Relaxed structures: KBiTe2

Films of KBiTe2 with (11-20) faces were cut to different thicknesses. Each has the bulk's composition, and bare surfaces. Indices refer to the conventional cell of the ordered crystal (R-3m). The in-plane lattice was held at the bulk's, and all atoms relaxed.

KBiTe2 (R-3m), relaxed in HSE06:
{"group": "R-3m", "cell": {"a": 4.548, "c": 24.843}, "sites": [["Bi", "3b", 0, 0, 0.5], ["K", "3a", 0, 0, 0], ["Te", "6c", 0, 0, 0.2368]]}

KBiTe2 (R-3m), relaxed in r2SCAN+D4:
{"group": "R-3m", "cell": {"a": 4.543, "c": 24.624}, "sites": [["Bi", "3b", 0, 0, 0.5], ["K", "3a", 0, 0, 0], ["Te", "6c", 0, 0, 0.2383]]}

The (11-20) surface of KBiTe2 (R-3m), 4.5 Å film, relaxed in HSE06:
8
Lattice="8.6875 0.0053 0 -2.3851 7.5068 0 0 0 15.2533" pbc="T T F"
Te 1.859 1.945 6.546
K -1.193 3.753 6.456
Te 4.444 5.568 6.546
Bi 4.344 0.003 6.919
Bi 3.151 3.756 8.335
Te 5.636 1.814 8.707
Te 0.666 5.698 8.707
K 0 0 8.798

The (11-20) surface of KBiTe2 (R-3m), 4.5 Å film, relaxed in PBEsol:
8
Lattice="8.5927 0 0 -2.3636 7.4393 0 0 0 15.2533" pbc="T T F"
Te 1.811 1.892 6.518
K -1.182 3.72 6.463
Te 4.418 5.548 6.518
Bi 4.296 0 6.959
Bi 3.115 3.72 8.295
Te 5.6 1.828 8.735
Te 0.629 5.611 8.735
K 0 0 8.791

The (11-20) surface of KBiTe2 (R-3m), 4.5 Å film, relaxed in r2SCAN:
8
Lattice="8.6658 -0.0116 0 -2.3938 7.5342 0 0 0 15.2533" pbc="T T F"
K -1.197 3.767 6.419
Te 1.828 1.927 6.537
Te 4.444 5.595 6.537
Bi 4.333 -0.006 6.937
Bi 3.136 3.761 8.317
Te 5.641 1.828 8.716
Te 0.631 5.695 8.716
K 0 0 8.835

The (11-20) surface of KBiTe2 (R-3m), 4.5 Å film, relaxed in r2SCAN+D4:
8
Lattice="8.617 -0.0142 0 -2.3826 7.4989 0 0 0 15.2533" pbc="T T F"
K -1.191 3.749 6.397
Te 1.804 1.914 6.537
Te 4.431 5.571 6.537
Bi 4.308 -0.007 6.937
Bi 3.117 3.742 8.316
Te 5.622 1.822 8.717
Te 0.612 5.663 8.717
K 0 0 8.857

The (11-20) surface of KBiTe2 (R-3m), 6.8 Å film, relaxed in HSE06:
12
Lattice="8.6875 0.0053 0 -2.3851 7.5068 0 0 0 17.5067" pbc="T T F"
K -1.193 3.753 6.12
Te 1.953 1.899 6.513
Te 4.349 5.613 6.513
Bi 4.344 0.003 6.808
K 0 0 8.753
Te 5.648 1.865 8.753
Bi 3.151 3.756 8.753
Te 0.654 5.647 8.753
Bi 4.344 0.003 10.699
Te 1.953 1.899 10.993
Te 4.349 5.613 10.993
K -1.193 3.753 11.387

The (11-20) surface of KBiTe2 (R-3m), 6.8 Å film, relaxed in PBEsol:
12
Lattice="8.5927 0 0 -2.3636 7.4393 0 0 0 17.5067" pbc="T T F"
K -1.182 3.72 6.174
Te 1.912 1.882 6.533
Te 4.317 5.557 6.533
Bi 4.296 0 6.809
K 0 0 8.753
Te 5.615 1.874 8.753
Bi 3.115 3.72 8.753
Te 0.614 5.565 8.753
Bi 4.296 0 10.698
Te 1.912 1.882 10.974
Te 4.317 5.557 10.974
K -1.182 3.72 11.333

The (11-20) surface of KBiTe2 (R-3m), 6.8 Å film, relaxed in r2SCAN:
12
Lattice="8.6658 -0.0116 0 -2.3938 7.5342 0 0 0 17.5067" pbc="T T F"
K -1.197 3.767 6.132
Te 1.93 1.896 6.503
Te 4.342 5.626 6.503
Bi 4.333 -0.006 6.791
K 0 0 8.753
Te 5.653 1.872 8.753
Bi 3.136 3.761 8.753
Te 0.619 5.65 8.753
Bi 4.333 -0.006 10.716
Te 1.93 1.896 11.004
Te 4.342 5.626 11.004
K -1.197 3.767 11.375

The (11-20) surface of KBiTe2 (R-3m), 9.0 Å film, relaxed in HSE06:
16
Lattice="8.6875 0.0053 0 -2.3851 7.5068 0 0 0 19.76" pbc="T T F"
K -1.193 3.753 6.273
Te 1.906 1.96 6.4
Te 4.396 5.552 6.4
Bi 4.344 0.003 6.826
Bi 3.151 3.756 8.332
K 0 0 8.557
Te 5.641 1.823 8.644
Te 0.661 5.689 8.644
Te 1.854 1.936 11.116
Te 4.448 5.576 11.116
K -1.193 3.753 11.203
Bi 4.344 0.003 11.428
Bi 3.151 3.756 12.934
Te 5.588 1.799 13.36
Te 0.714 5.713 13.36
K 0 0 13.487

The (11-20) surface of KBiTe2 (R-3m), 9.0 Å film, relaxed in PBEsol:
16
Lattice="8.5927 0 0 -2.3636 7.4393 0 0 0 19.76" pbc="T T F"
Te 1.885 1.929 6.423
K -1.182 3.72 6.38
Te 4.344 5.511 6.423
Bi 4.296 0 6.922
Bi 3.115 3.72 8.403
K 0 0 8.542
Te 5.596 1.815 8.772
Te 0.633 5.624 8.772
Te 1.815 1.904 10.988
Te 4.414 5.535 10.988
K -1.182 3.72 11.218
Bi 4.296 0 11.357
Bi 3.115 3.72 12.838
Te 5.526 1.791 13.337
Te 0.703 5.648 13.337
K 0 0 13.38

The (11-20) surface of KBiTe2 (R-3m), 9.0 Å film, relaxed in r2SCAN:
16
Lattice="8.6658 -0.0116 0 -2.3938 7.5342 0 0 0 19.76" pbc="T T F"
K -1.197 3.767 6.249
Te 1.881 1.946 6.39
Te 4.391 5.576 6.39
Bi 4.333 -0.006 6.842
Bi 3.136 3.761 8.322
K 0 0 8.588
Te 5.647 1.834 8.658
Te 0.625 5.689 8.658
Te 1.822 1.922 11.102
Te 4.45 5.601 11.102
K -1.197 3.767 11.172
Bi 4.333 -0.006 11.438
Bi 3.136 3.761 12.918
Te 5.588 1.809 13.37
Te 0.684 5.714 13.37
K 0 0 13.511

The (11-20) surface of KBiTe2 (R-3m), 9.0 Å film, relaxed in r2SCAN+D4:
16
Lattice="8.617 -0.0142 0 -2.3826 7.4989 0 0 0 19.76" pbc="T T F"
K -1.191 3.749 6.251
Te 1.86 1.935 6.401
Te 4.374 5.549 6.401
Bi 4.308 -0.007 6.858
Bi 3.117 3.742 8.341
K 0 0 8.598
Te 5.626 1.826 8.678
Te 0.608 5.659 8.678
Te 1.8 1.909 11.082
Te 4.435 5.575 11.082
K -1.191 3.749 11.162
Bi 4.308 -0.007 11.419
Bi 3.117 3.742 12.902
Te 5.565 1.8 13.359
Te 0.669 5.685 13.359
K 0 0 13.509
